Relaxed point defects in W3Mo (Fm-3m)

Each is one defect in a periodic cell, named by the atoms that it adds and removes. Nearby atoms may have rearranged, and its site needn't be the most stable one. Unless it was free, the lattice is the bulk crystal's, which may come from another functional.

V in place of one W atom (Mo16VW47), relaxed in r2SCAN:
64
Lattice="-6.3288 6.3288 -6.3288 6.3288 6.3288 -6.3288 6.3288 -6.3288 -6.3288" pbc="T T T"
W 4.749 4.749 -17.405
W 1.582 1.582 -14.228
W 4.744 1.583 -14.237
W 1.583 4.744 -14.237
W 4.747 4.747 -14.24
W 0.007 0.007 -12.651
W 3.157 3.157 -12.651
Mo 6.328 3.164 -12.658
Mo 3.164 6.328 -12.658
Mo 3.153 0.011 -12.647
Mo 0.011 3.153 -12.647
W 1.582 -1.57 -11.075
W 4.744 -1.58 -11.075
W -1.57 1.582 -11.075
V 1.582 1.582 -11.075
W 4.735 1.582 -11.075
W 7.911 1.582 -11.075
W -1.58 4.744 -11.075
W 1.582 4.735 -11.075
W 4.744 4.744 -11.076
W 1.582 7.911 -11.075
Mo 0.011 0.011 -9.504
W 3.157 0.007 -9.5
Mo 6.328 0 -9.493
W 9.495 0 -9.493
W 0.007 3.157 -9.5
Mo 3.153 3.153 -9.504
W 6.328 3.164 -9.493
Mo 0 6.328 -9.493
W 3.164 6.328 -9.493
W 0 9.495 -9.493
W 4.749 -4.747 -7.909
W 1.583 -1.58 -7.913
W 4.747 -1.583 -7.911
W -1.58 1.583 -7.913
W 1.582 1.582 -7.923
W 4.744 1.582 -7.913
W 7.911 1.582 -7.911
W -4.747 4.749 -7.909
W -1.583 4.747 -7.911
W 1.582 4.744 -7.913
W 4.746 4.746 -7.911
W 1.582 7.911 -7.911
W 3.166 -3.165 -6.329
W 0 0 -6.33
Mo 3.164 0 -6.33
W 6.329 -0.001 -6.329
W -3.165 3.166 -6.329
Mo 0 3.164 -6.33
W 3.164 3.164 -6.33
Mo 6.329 3.165 -6.329
W -0.001 6.329 -6.329
Mo 3.165 6.329 -6.329
W 1.582 -1.582 -4.747
W -1.582 1.582 -4.747
W 1.582 1.582 -4.747
W 4.747 1.582 -4.747
W 1.582 4.747 -4.747
Mo 3.165 -3.164 -3.164
Mo 0 0 -3.163
W 3.164 0 -3.163
Mo -3.164 3.165 -3.164
W 0 3.164 -3.163
Mo 3.164 3.164 -3.163

V in place of one Mo atom (Mo15VW48), relaxed in r2SCAN:
64
Lattice="-6.3288 6.3288 -6.3288 6.3288 6.3288 -6.3288 6.3288 -6.3288 -6.3288" pbc="T T T"
W 1.582 1.582 -14.238
W 4.747 1.582 -14.238
W 1.582 4.747 -14.238
W 4.747 4.747 -14.238
Mo 3.164 0.001 -12.656
Mo 0.001 3.164 -12.656
Mo 6.328 3.164 -12.656
Mo 3.164 6.328 -12.656
W 3.164 3.164 -12.646
W 1.582 -1.581 -11.075
W 4.747 -1.581 -11.075
W -1.581 1.582 -11.075
W 1.591 1.591 -11.066
W 4.737 1.591 -11.066
W 7.909 1.582 -11.075
W -1.581 4.747 -11.075
W 1.591 4.737 -11.066
W 4.737 4.737 -11.066
W 7.909 4.747 -11.075
W 1.582 7.909 -11.075
W 4.747 7.909 -11.075
Mo 0.001 0.001 -9.493
W 3.164 0.012 -9.493
Mo 6.328 0.001 -9.493
W 9.493 0 -9.493
W 0.012 3.164 -9.493
V 3.164 3.164 -9.493
W 6.317 3.164 -9.493
Mo 0.001 6.328 -9.493
W 3.164 6.317 -9.493
Mo 6.328 6.328 -9.493
W 0 9.493 -9.493
W 1.582 -1.581 -7.911
W 4.747 -1.581 -7.911
W -1.581 1.582 -7.911
W 1.591 1.591 -7.92
W 4.737 1.591 -7.92
W 7.909 1.582 -7.911
W -1.581 4.747 -7.911
W 1.591 4.737 -7.92
W 4.737 4.737 -7.92
W 7.909 4.747 -7.911
W 1.582 7.909 -7.911
W 4.747 7.909 -7.911
W 3.164 -3.164 -6.329
W 0 0 -6.329
Mo 3.164 0.001 -6.33
W 6.329 0 -6.329
W -3.164 3.164 -6.329
Mo 0.001 3.164 -6.33
W 3.164 3.164 -6.34
Mo 6.328 3.164 -6.33
W 0 6.329 -6.329
Mo 3.164 6.328 -6.33
W 1.582 1.582 -4.748
W 4.747 1.582 -4.748
W 1.582 4.747 -4.748
W 4.747 4.747 -4.748
Mo 3.164 -3.164 -3.164
W 3.164 0 -3.164
Mo -3.164 3.164 -3.164
W 0 3.164 -3.164
Mo 3.164 3.164 -3.164
W 0 0 0
